Relaxed structures: Cmcm Y3Ge4(001) on F-43m GaN(110)

4 cells of Y3Ge4(001) on 6 of GaN(110), with [1-10] along [1-1-2]; the film is strained by +2.5% and −3.3% in the plane and +0.5% along its normal. The learned potential PET-MAD placed the film on the substrate, for up to three pairs of terminations. DFT then relaxed up to 6 Å on each side of the interface, with the rest of the substrate held and the rest of the film rigid, and the same atoms of each slab alone.

The interface (72 Ga, 32 Ge, 72 N and 24 Y atoms), relaxed in r2SCAN+rVV10:
200
Lattice="3.1795 4.4965 0 -12.7181 8.993 0 0 0 46.08" pbc="T T F"
N -3.177 3.362 6.952
N 0.003 3.362 6.952
N -9.536 7.858 6.952
N -6.356 7.858 6.952
N -3.177 7.858 6.952
N -9.536 12.355 6.952
Ga -1.588 2.466 7.18
Ga 1.592 2.466 7.18
Ga -7.947 6.962 7.18
Ga -4.767 6.962 7.18
Ga -1.588 6.962 7.18
Ga -7.947 11.459 7.18
Ga 0.002 0.015 8.51
Ga -6.357 4.512 8.51
Ga -3.177 4.512 8.51
Ga 0.002 4.512 8.51
N -4.768 5.612 8.55
N -1.588 5.612 8.55
N 1.591 5.612 8.55
Ga -9.537 9.008 8.51
Ga -6.357 9.008 8.51
N -11.127 10.109 8.55
N -7.947 10.109 8.55
N -4.768 10.109 8.55
N -3.179 3.382 10.134
N 0.001 3.382 10.134
N -9.538 7.878 10.134
N -6.358 7.878 10.134
N -3.179 7.878 10.134
N -9.538 12.375 10.134
Ga -1.589 2.258 10.161
Ga 1.591 2.258 10.161
Ga -7.948 6.754 10.161
Ga -4.768 6.754 10.161
Ga -1.589 6.754 10.161
Ga -7.948 11.251 10.161
Ga 0 0 11.727
N -1.59 1.124 11.727
Ga -6.359 4.497 11.727
Ga -3.179 4.497 11.727
Ga 0 4.497 11.727
N -7.949 5.621 11.727
N -4.769 5.621 11.727
N -1.59 5.621 11.727
Ga -9.539 8.993 11.727
Ga -6.359 8.993 11.727
N -11.128 10.117 11.727
N -7.949 10.117 11.727
Ga -1.59 2.248 13.317
Ga 1.59 2.248 13.317
N -3.179 3.372 13.317
N 0 3.372 13.317
Ga -7.949 6.745 13.317
Ga -4.769 6.745 13.317
Ga -1.59 6.745 13.317
N -9.539 7.869 13.317
N -6.359 7.869 13.317
N -3.179 7.869 13.317
Ga -7.949 11.241 13.317
N -9.539 12.365 13.317
Ga 0 0 14.907
N -1.59 1.124 14.907
Ga -6.359 4.496 14.907
Ga -3.179 4.497 14.907
Ga 0 4.497 14.907
N -7.949 5.621 14.907
N -4.769 5.621 14.907
N -1.59 5.621 14.907
Ga -9.539 8.993 14.907
Ga -6.359 8.993 14.907
N -11.128 10.117 14.907
N -7.949 10.117 14.907
Ga -1.59 2.248 16.497
Ga 1.59 2.248 16.497
N -3.179 3.372 16.497
N 0 3.372 16.497
Ga -7.949 6.745 16.497
Ga -4.769 6.745 16.497
Ga -1.59 6.745 16.497
N -9.539 7.869 16.497
N -6.359 7.869 16.497
N -3.179 7.869 16.497
Ga -7.949 11.241 16.497
N -9.539 12.365 16.497
Ga 0 0 18.086
N -1.59 1.124 18.086
Ga -6.359 4.497 18.086
Ga -3.179 4.497 18.086
Ga 0 4.497 18.086
N -7.949 5.621 18.086
N -4.769 5.621 18.086
N -1.59 5.621 18.086
Ga -9.539 8.993 18.086
Ga -6.359 8.993 18.086
N -11.128 10.117 18.086
N -7.949 10.117 18.086
Ga -7.947 6.756 19.645
Ga -4.739 6.77 19.65
N -9.548 7.85 19.648
N -6.35 7.861 19.643
Ga -1.6 2.231 19.706
Ga 1.566 2.227 19.684
N -3.166 3.393 19.717
N -0.016 3.363 19.684
Ga -1.567 6.748 19.691
N -3.148 7.887 19.674
Ga -7.973 11.244 19.663
N -9.57 12.351 19.668
Ga -6.296 4.569 21.222
Ga -9.563 8.966 21.229
Ga -6.378 9.024 21.189
N -11.172 10.047 21.239
N -7.982 10.1 21.223
N -4.757 10.107 21.211
Ga 3.128 4.443 21.28
Ga -3.138 4.534 21.321
Ga -0.019 4.462 21.29
N 1.554 5.597 21.306
N -4.706 5.686 21.251
N -1.558 5.663 21.31
N -6.365 7.878 22.731
N -0.029 3.245 22.846
Ga -7.948 6.735 22.771
Ga -4.691 6.917 22.763
N -9.564 7.785 22.778
N -9.62 12.24 22.828
Ga -1.535 6.835 22.906
N -3.085 8.022 22.851
Ga -11.175 11.08 22.88
Ga -7.991 11.179 22.858
Ga -1.64 2.172 22.958
N -3.136 3.472 23
Ga -6.411 8.909 24.349
Ga -0.072 4.346 24.385
Ga -6.163 4.755 24.38
N -7.932 5.623 24.419
N -4.671 6.005 24.423
Ga -9.553 8.858 24.368
N -11.212 9.885 24.405
N -7.969 10.052 24.385
Ga -3.14 4.814 24.525
N 1.494 5.515 24.533
N -1.474 5.726 24.47
Ga -9.692 13.26 24.45
Ge -7.932 6.911 25.902
Y 0.004 6.56 26.149
Y -4.589 7.455 26.32
Y 0.892 1.452 26.498
Ge -5.055 4.487 26.646
Y -7.978 9.674 26.629
Ge -0.871 3.865 26.775
Ge -9.48 12.218 26.803
Ge -1.206 2.248 28.645
Y -2.832 4.902 28.613
Y -6.8 6.082 28.608
Ge -2.203 7.63 28.639
Ge -6.039 8.89 28.666
Ge -9.923 10.239 28.749
Y 1.302 4.038 28.849
Y -10.601 7.518 28.861
Ge -4.964 4.841 30.623
Ge -0.99 3.82 30.677
Ge -5.665 10.506 30.683
Ge -9.627 11.748 30.764
Y 0.606 1.187 30.928
Y -0.284 6.714 30.89
Y -4.281 7.761 30.863
Y -8.148 8.969 30.894
Ge 1.321 4.405 32.248
Ge -2.654 5.529 32.248
Ge -6.628 6.653 32.248
Ge -10.602 7.777 32.248
Y -1.071 3.237 33.616
Y -5.046 4.362 33.616
Y -5.84 9.982 33.616
Y -9.815 11.106 33.616
Ge -0.392 6.165 33.812
Ge -4.366 7.289 33.812
Ge -8.341 8.414 33.812
Ge -12.315 9.538 33.812
Y 1.411 4.89 35.773
Y -2.564 6.014 35.773
Y -6.538 7.138 35.773
Y -10.513 8.262 35.773
Ge 0.775 2.138 35.858
Ge -3.199 3.262 35.858
Ge -3.994 8.883 35.858
Ge -7.968 10.007 35.858
Ge -0.4 6.156 37.795
Ge -4.375 7.28 37.795
Ge -8.349 8.404 37.795
Ge -12.323 9.528 37.795
Y -1.051 3.269 38.037
Y -5.025 4.393 38.037
Y -5.82 10.013 38.037
Y -9.795 11.137 38.037
Ge 1.419 4.95 39.123
Ge -2.556 6.074 39.123
Ge -6.53 7.198 39.123
Ge -10.505 8.322 39.123

The strained slab of Cmcm Y3Ge4(001) alone (32 Ge and 24 Y atoms), relaxed in r2SCAN+rVV10:
56
Lattice="3.1795 4.4965 0 -12.7181 8.993 0 0 0 25.6" pbc="T T F"
Y 0.51 1.175 6.569
Ge -0.935 3.782 6.571
Ge -4.909 4.906 6.572
Y -0.285 6.795 6.569
Y -4.259 7.919 6.57
Y -8.234 9.043 6.57
Ge -5.704 10.526 6.572
Ge -9.678 11.65 6.572
Ge -1.33 2.279 8.573
Y 1.243 3.968 8.647
Y -2.732 5.092 8.647
Y -6.706 6.216 8.647
Ge -2.125 7.9 8.573
Ge -6.099 9.024 8.573
Ge -10.073 10.148 8.573
Y -7.501 11.837 8.647
Ge -0.929 3.868 10.645
Ge -4.904 4.992 10.645
Ge -5.699 10.613 10.645
Ge -9.673 11.737 10.645
Y 0.54 1.186 10.823
Y -0.254 6.806 10.823
Y -4.229 7.931 10.823
Y -8.203 9.055 10.823
Ge 1.316 4.497 12.183
Ge -2.659 5.621 12.183
Ge -6.633 6.745 12.183
Ge -10.608 7.87 12.183
Y -1.076 3.33 13.55
Y -5.051 4.454 13.55
Y -5.846 10.075 13.55
Y -9.82 11.199 13.55
Ge 0.398 0.637 13.747
Ge -0.397 6.258 13.747
Ge -4.371 7.382 13.747
Ge -8.346 8.506 13.747
Y 1.405 4.982 15.707
Y -2.569 6.106 15.707
Y -6.543 7.23 15.707
Y -10.518 8.354 15.707
Ge 0.77 2.231 15.792
Ge -3.204 3.355 15.792
Ge -3.999 8.975 15.792
Ge -7.973 10.1 15.792
Ge 0.39 0.627 17.73
Ge -0.405 6.248 17.73
Ge -4.38 7.372 17.73
Ge -8.354 8.496 17.73
Y -1.056 3.361 17.971
Y -5.031 4.485 17.971
Y -5.826 10.106 17.971
Y -9.8 11.23 17.971
Ge 1.413 5.042 19.058
Ge -2.561 6.166 19.058
Ge -6.535 7.29 19.058
Ge -10.51 8.414 19.058

The interface (72 Ga, 32 Ge, 72 N and 24 Y atoms), relaxed in r2SCAN+rVV10:
200
Lattice="3.1795 4.4965 0 -12.7181 8.993 0 0 0 46.08" pbc="T T F"
N -3.177 3.362 7.096
N 0.003 3.362 7.096
N -9.536 7.858 7.096
N -6.356 7.858 7.096
N -3.177 7.858 7.096
N -9.536 12.355 7.096
Ga -1.588 2.466 7.324
Ga 1.592 2.466 7.324
Ga -7.947 6.962 7.324
Ga -4.767 6.962 7.324
Ga -1.588 6.962 7.324
Ga -7.947 11.459 7.324
Ga 0.002 0.015 8.654
Ga -6.357 4.512 8.654
Ga -3.177 4.512 8.654
Ga 0.002 4.512 8.654
N -4.768 5.612 8.694
N -1.588 5.612 8.694
N 1.591 5.612 8.694
Ga -9.537 9.008 8.654
Ga -6.357 9.008 8.654
N -11.127 10.109 8.694
N -7.947 10.109 8.694
N -4.768 10.109 8.694
Ga -1.589 2.258 10.306
Ga 1.591 2.258 10.306
N -3.179 3.382 10.278
N 0.001 3.382 10.278
Ga -7.948 6.754 10.306
Ga -4.768 6.754 10.306
Ga -1.589 6.754 10.306
N -9.538 7.878 10.278
N -6.358 7.878 10.278
N -3.179 7.878 10.278
Ga -7.948 11.251 10.306
N -9.538 12.375 10.278
Ga 0 0 11.872
N -1.59 1.124 11.872
Ga -6.359 4.497 11.872
Ga -3.179 4.497 11.872
Ga 0 4.497 11.872
N -7.949 5.621 11.872
N -4.769 5.621 11.872
N -1.59 5.621 11.872
Ga -9.539 8.993 11.872
Ga -6.359 8.993 11.872
N -11.128 10.117 11.872
N -7.949 10.117 11.872
Ga -1.59 2.248 13.461
Ga 1.59 2.248 13.461
N -3.179 3.372 13.461
N 0 3.372 13.461
Ga -7.949 6.745 13.461
Ga -4.769 6.745 13.461
Ga -1.59 6.745 13.461
N -9.539 7.869 13.461
N -6.359 7.869 13.461
N -3.179 7.869 13.461
Ga -7.949 11.241 13.461
N -9.539 12.365 13.461
Ga 0 0 15.051
N -1.59 1.124 15.051
Ga -6.359 4.496 15.051
Ga -3.179 4.497 15.051
Ga 0 4.497 15.051
N -7.949 5.621 15.051
N -4.769 5.621 15.051
N -1.59 5.621 15.051
Ga -9.539 8.993 15.051
Ga -6.359 8.993 15.051
N -11.128 10.117 15.051
N -7.949 10.117 15.051
Ga -1.59 2.248 16.641
Ga 1.59 2.248 16.641
N -3.179 3.372 16.641
N 0 3.372 16.641
Ga -7.949 6.745 16.641
Ga -4.769 6.745 16.641
Ga -1.59 6.745 16.641
N -9.539 7.869 16.641
N -6.359 7.869 16.641
N -3.179 7.869 16.641
Ga -7.949 11.241 16.641
N -9.539 12.365 16.641
Ga 0 0 18.231
N -1.59 1.124 18.231
Ga -6.359 4.497 18.231
Ga -3.179 4.497 18.231
Ga 0 4.497 18.231
N -7.949 5.621 18.231
N -4.769 5.621 18.231
N -1.59 5.621 18.231
Ga -9.539 8.993 18.231
Ga -6.359 8.993 18.231
N -11.128 10.117 18.231
N -7.949 10.117 18.231
Ga -1.59 2.256 19.802
N -3.189 3.36 19.819
N 0.004 3.369 19.795
Ga -7.949 6.739 19.826
Ga -4.779 6.731 19.825
Ga -1.607 6.737 19.827
N -9.527 7.881 19.836
N -6.361 7.862 19.815
N -3.193 7.857 19.815
Ga -7.934 11.249 19.825
Ga -11.11 11.259 19.798
N -9.523 12.38 19.814
Ga 0.035 0.05 21.376
N -1.59 1.126 21.379
Ga -3.201 4.467 21.417
Ga -0.011 4.519 21.356
N -4.785 5.582 21.398
N -1.616 5.602 21.41
Ga -9.505 9.02 21.432
Ga -6.366 8.991 21.4
Ga -3.196 8.963 21.414
N -4.778 10.105 21.41
N -11.088 10.151 21.384
N -7.926 10.15 21.42
Ga 1.648 2.343 22.919
N 0.003 3.356 22.89
Ga -1.591 2.25 22.959
N -3.216 3.309 23.019
Ga -7.975 6.727 23.016
Ga -4.794 6.685 23.002
N -6.367 7.806 22.95
N -3.203 7.796 22.988
Ga -7.909 11.289 23.041
N -9.48 12.451 22.974
Ga -1.616 6.663 23.063
N -9.514 7.938 23.066
Ga 0.015 4.359 24.518
N 1.618 5.584 24.523
Ga -6.418 8.915 24.499
Ga -3.268 8.937 24.541
Ga -12.556 9.115 24.536
Ga -3.26 4.471 24.572
N -1.6 5.477 24.594
N -4.844 5.569 24.563
Ga -9.501 9.197 24.635
N -4.821 10.082 24.569
N -7.867 10.188 24.591
N -11.071 10.366 24.566
Ge -1.621 1.897 26.298
Y -9.112 6.542 26.328
Y 1.732 2.681 26.42
Ge -2.908 7.726 26.742
Ge -11.309 8.529 26.691
Y -1.36 5.115 26.847
Y -5.247 6.06 26.756
Ge -6.887 8.41 26.878
Ge -3.625 3.44 27.181
Ge -4.456 9.353 28.255
Ge -8.504 10.914 28.338
Ge 0.271 3.219 28.803
Y -2.126 1.638 29.343
Y -10.918 9.55 29.492
Y -2.946 7.256 29.64
Y -6.96 8.371 29.607
Ge -9.455 6.814 29.739
Ge -1.594 4.621 29.805
Ge -5.415 5.673 29.829
Ge -10.191 12.486 29.796
Ge -0.347 0.487 31.783
Y 0.293 3.259 31.784
Y -3.682 4.383 31.784
Y -7.656 5.507 31.784
Ge -1.142 6.108 31.783
Ge -5.116 7.232 31.783
Ge -9.091 8.356 31.783
Y -8.451 11.128 31.784
Ge -1.51 4.549 33.787
Ge -5.485 5.673 33.787
Ge -9.459 6.797 33.787
Ge -10.254 12.418 33.787
Y -2.189 1.62 33.984
Y -2.984 7.241 33.984
Y -6.959 8.365 33.984
Y -10.933 9.489 33.984
Ge 0.205 2.75 35.382
Ge -3.769 3.874 35.382
Ge -4.564 9.494 35.382
Ge -8.539 10.618 35.382
Y 2.601 3.901 36.731
Y -1.373 5.026 36.731
Y -5.348 6.15 36.731
Y -9.322 7.274 36.731
Ge -2.048 2.098 36.933
Ge -2.843 7.719 36.933
Ge -6.817 8.843 36.933
Ge -10.792 9.967 36.933
Y 0.118 2.207 38.925
Y -3.856 3.331 38.925
Y -4.651 8.952 38.925
Y -8.625 10.076 38.925
Ge 0.764 5.151 38.977
Ge -3.21 6.275 38.977
Ge -7.184 7.399 38.977
Ge -11.159 8.523 38.977

The strained slab of Cmcm Y3Ge4(001) alone (32 Ge and 24 Y atoms), relaxed in r2SCAN+rVV10:
56
Lattice="3.1795 4.4965 0 -12.7181 8.993 0 0 0 25.6" pbc="T T F"
Ge -2.058 1.987 6.544
Ge -2.853 7.607 6.543
Ge -6.828 8.729 6.542
Ge -10.803 9.854 6.543
Y 2.61 3.844 7.046
Y -1.365 4.969 7.046
Y -5.339 6.092 7.046
Y -9.314 7.217 7.046
Ge 0.165 2.378 7.767
Ge -3.81 3.503 7.768
Ge -4.605 9.123 7.766
Ge -8.579 10.246 7.765
Y -2.142 1.702 9.678
Y -2.937 7.324 9.677
Y -6.911 8.448 9.677
Y -10.885 9.572 9.678
Ge -1.474 4.657 9.955
Ge -5.448 5.78 9.955
Ge -9.422 6.904 9.955
Ge -10.217 12.525 9.955
Ge -0.305 0.6 11.877
Y 0.335 3.372 11.877
Y -3.639 4.496 11.877
Y -7.614 5.62 11.877
Ge -1.1 6.22 11.877
Ge -5.074 7.344 11.877
Ge -9.049 8.468 11.877
Y -8.409 11.241 11.877
Ge -1.468 4.662 13.881
Ge -5.443 5.786 13.881
Ge -9.417 6.91 13.881
Ge -10.212 12.53 13.881
Y -2.147 1.733 14.077
Y -2.942 7.354 14.077
Y -6.917 8.478 14.077
Y -10.891 9.602 14.077
Ge 0.247 2.862 15.475
Ge -3.727 3.986 15.475
Ge -4.522 9.607 15.475
Ge -8.497 10.731 15.475
Y 2.643 4.014 16.825
Y -1.331 5.138 16.825
Y -5.305 6.262 16.825
Y -9.28 7.386 16.825
Ge -2.006 2.211 17.026
Ge -2.801 7.832 17.026
Ge -6.775 8.956 17.026
Ge -10.75 10.08 17.026
Y 0.16 2.319 19.018
Y -3.814 3.444 19.018
Y -4.609 9.064 19.018
Y -8.583 10.188 19.018
Ge 0.807 5.263 19.07
Ge -3.168 6.387 19.07
Ge -7.142 7.511 19.07
Ge -11.117 8.636 19.07

The interface (72 Ga, 32 Ge, 72 N and 24 Y atoms), relaxed in r2SCAN+rVV10:
200
Lattice="3.1795 4.4965 0 -12.7181 8.993 0 0 0 44.8" pbc="T T F"
N -3.177 3.362 6.545
N 0.003 3.362 6.545
N -9.536 7.858 6.545
N -6.356 7.858 6.545
N -3.177 7.858 6.545
N -9.536 12.355 6.545
Ga -1.588 2.466 6.773
Ga 1.592 2.466 6.773
Ga -7.947 6.962 6.773
Ga -4.767 6.962 6.773
Ga -1.588 6.962 6.773
Ga -7.947 11.459 6.773
Ga 0.002 0.015 8.102
Ga -6.357 4.512 8.102
Ga -3.177 4.512 8.102
Ga 0.002 4.512 8.102
N -4.768 5.612 8.142
N -1.588 5.612 8.142
N 1.591 5.612 8.142
Ga -9.537 9.008 8.102
Ga -6.357 9.008 8.102
N -11.127 10.109 8.142
N -7.947 10.109 8.142
N -4.768 10.109 8.142
N -3.179 3.382 9.727
N 0.001 3.382 9.727
N -9.538 7.878 9.727
N -6.358 7.878 9.727
N -3.179 7.878 9.727
N -9.538 12.375 9.727
Ga -1.589 2.258 9.754
Ga 1.591 2.258 9.754
Ga -7.948 6.754 9.754
Ga -4.768 6.754 9.754
Ga -1.589 6.754 9.754
Ga -7.948 11.251 9.754
Ga 0 0 11.32
N -1.59 1.124 11.32
Ga -6.359 4.497 11.32
Ga -3.179 4.497 11.32
Ga 0 4.497 11.32
N -7.949 5.621 11.32
N -4.769 5.621 11.32
N -1.59 5.621 11.32
Ga -9.539 8.993 11.32
Ga -6.359 8.993 11.32
N -11.128 10.117 11.32
N -7.949 10.117 11.32
Ga -1.59 2.248 12.91
Ga 1.59 2.248 12.91
N -3.179 3.372 12.91
N 0 3.372 12.91
Ga -7.949 6.745 12.91
Ga -4.769 6.745 12.91
Ga -1.59 6.745 12.91
N -9.539 7.869 12.91
N -6.359 7.869 12.91
N -3.179 7.869 12.91
Ga -7.949 11.241 12.91
N -9.539 12.365 12.91
Ga 0 0 14.5
N -1.59 1.124 14.5
Ga -6.359 4.496 14.5
Ga -3.179 4.497 14.5
Ga 0 4.497 14.5
N -7.949 5.621 14.5
N -4.769 5.621 14.5
N -1.59 5.621 14.5
Ga -9.539 8.993 14.5
Ga -6.359 8.993 14.5
N -11.128 10.117 14.5
N -7.949 10.117 14.5
Ga -1.59 2.248 16.089
Ga 1.59 2.248 16.089
N -3.179 3.372 16.089
N 0 3.372 16.089
Ga -7.949 6.745 16.089
Ga -4.769 6.745 16.089
Ga -1.59 6.745 16.089
N -9.539 7.869 16.089
N -6.359 7.869 16.089
N -3.179 7.869 16.089
Ga -7.949 11.241 16.089
N -9.539 12.365 16.089
Ga 0 0 17.679
N -1.59 1.124 17.679
Ga -6.359 4.497 17.679
Ga -3.179 4.497 17.679
Ga 0 4.497 17.679
N -7.949 5.621 17.679
N -4.769 5.621 17.679
N -1.59 5.621 17.679
Ga -9.539 8.993 17.679
Ga -6.359 8.993 17.679
N -11.128 10.117 17.679
N -7.949 10.117 17.679
Ga -1.573 6.772 19.239
Ga -1.587 2.245 19.264
N -3.164 3.393 19.268
N 0.002 3.36 19.257
Ga -7.956 6.749 19.266
Ga -4.757 6.771 19.257
N -9.549 7.855 19.264
N -6.363 7.874 19.272
N -3.167 7.891 19.259
Ga -11.134 11.22 19.28
Ga -7.959 11.224 19.289
N -9.547 12.345 19.263
Ga 0.004 4.49 20.834
Ga -6.334 4.559 20.823
Ga -3.145 4.566 20.83
N 1.592 5.597 20.83
N -1.55 5.663 20.808
N -7.958 5.627 20.859
N -4.745 5.679 20.855
Ga -9.556 8.952 20.871
Ga -6.375 9.003 20.858
N -11.139 10.071 20.856
N -7.974 10.095 20.891
Ga -9.548 13.447 20.859
Ga -1.602 2.228 22.415
N 0.012 3.295 22.386
N -3.111 3.464 22.43
Ga -4.73 6.847 22.441
Ga -1.531 6.86 22.354
N -3.139 7.946 22.393
N -9.566 12.294 22.448
Ga -7.958 6.722 22.473
N -9.572 7.804 22.454
N -6.381 7.865 22.461
Ga -11.135 11.15 22.481
Ga -7.981 11.173 22.544
Ga -0.022 4.421 23.912
Ga -3.043 4.776 23.918
N -1.437 5.757 23.87
Ga -6.258 4.547 23.993
Ga 3.074 4.478 23.971
N 1.517 5.632 23.986
N -4.709 5.755 23.983
Ga -6.368 8.994 24.013
Ga -9.592 8.901 24.07
N -11.191 10.043 24.066
N -4.771 10.072 24.086
N -7.99 10.027 24.153
Y -0.03 6.734 25.456
Ge -8.762 6.871 25.65
Ge -4.59 4.977 25.91
Y 0.811 1.704 26.196
Ge -9.595 12.365 26.208
Ge -0.901 4.016 26.328
Y -8.031 9.895 26.517
Y -4.113 8.794 26.778
Ge -6.563 7.244 26.884
Ge -2.518 6.138 27.039
Ge 1.369 4.889 27.156
Ge -10.523 8.352 27.175
Y -4.828 5.809 28.93
Y -8.81 6.949 29.023
Ge -6.305 8.664 28.988
Y -0.942 4.621 29.121
Ge -2.288 7.497 29.098
Ge -1.539 1.771 29.171
Ge -10.317 9.746 29.166
Y -9.635 12.501 29.181
Ge 1.264 4.757 31.098
Ge -2.711 5.881 31.098
Ge -6.685 7.006 31.098
Ge -10.659 8.13 31.098
Y 0.585 1.829 31.294
Y -3.39 2.953 31.294
Y -4.185 8.573 31.294
Y -8.159 9.698 31.294
Ge -0.996 4.116 32.663
Ge -4.971 5.241 32.663
Ge -8.945 6.365 32.663
Ge -9.74 11.985 32.663
Y 1.398 5.263 34.034
Y -2.576 6.387 34.034
Y -6.551 7.511 34.034
Y -10.525 8.636 34.034
Ge 0.722 2.333 34.208
Ge -3.252 3.457 34.208
Ge -4.047 9.078 34.208
Ge -8.021 10.202 34.208
Y -1.083 3.573 36.226
Y -5.057 4.697 36.226
Y -5.852 10.318 36.226
Y -9.826 11.442 36.226
Ge 0.338 0.752 36.265
Ge -0.457 6.372 36.265
Ge -4.432 7.497 36.265
Ge -8.406 8.621 36.265
Ge 0.732 2.279 38.288
Ge -3.243 3.403 38.288
Y 1.393 5.298 38.302
Y -2.581 6.422 38.302
Y -6.555 7.546 38.302
Y -10.53 8.671 38.302
Ge -4.038 9.024 38.288
Ge -8.012 10.148 38.288

The strained slab of Cmcm Y3Ge4(001) alone (32 Ge and 24 Y atoms), relaxed in r2SCAN+rVV10:
56
Lattice="3.1795 4.4965 0 -12.7181 8.993 0 0 0 25.6" pbc="T T F"
Ge -0.843 4.803 6.56
Ge -4.817 5.925 6.561
Ge -8.793 7.046 6.563
Ge -9.587 12.67 6.56
Y 0.659 2.013 7.643
Y -3.315 3.138 7.643
Y -4.111 8.759 7.644
Y -8.084 9.882 7.644
Ge 1.311 4.9 7.876
Ge -2.664 6.025 7.877
Ge -6.637 7.15 7.874
Ge -10.612 8.273 7.875
Ge -1.49 1.97 9.799
Ge -2.285 7.591 9.799
Ge -6.26 8.714 9.8
Ge -10.234 9.838 9.8
Y -0.869 4.748 9.922
Y -4.843 5.873 9.922
Y -8.818 6.997 9.922
Y -9.612 12.617 9.922
Ge 1.308 4.903 11.855
Ge -2.666 6.027 11.855
Ge -6.641 7.151 11.855
Ge -10.615 8.275 11.855
Y 0.629 1.975 12.051
Y -3.345 3.099 12.051
Y -4.14 8.719 12.051
Y -8.115 9.843 12.051
Ge -0.952 4.262 13.419
Ge -4.926 5.386 13.419
Ge -8.901 6.51 13.419
Ge -9.695 12.131 13.419
Y 1.443 5.409 14.791
Y -2.532 6.533 14.791
Y -6.506 7.657 14.791
Y -10.481 8.781 14.791
Ge 0.766 2.478 14.965
Ge -3.208 3.603 14.965
Ge -4.003 9.223 14.965
Ge -7.977 10.347 14.965
Ge 0.382 0.898 17.022
Y -1.038 3.719 16.983
Y -5.013 4.843 16.983
Ge -0.413 6.518 17.022
Ge -4.387 7.642 17.022
Ge -8.362 8.767 17.022
Y -5.808 10.464 16.983
Y -9.782 11.588 16.983
Ge 0.776 2.425 19.044
Ge -3.198 3.549 19.044
Ge -3.993 9.17 19.044
Ge -7.968 10.294 19.044
Y 1.438 5.444 19.058
Y -2.537 6.568 19.058
Y -6.511 7.692 19.058
Y -10.485 8.816 19.058
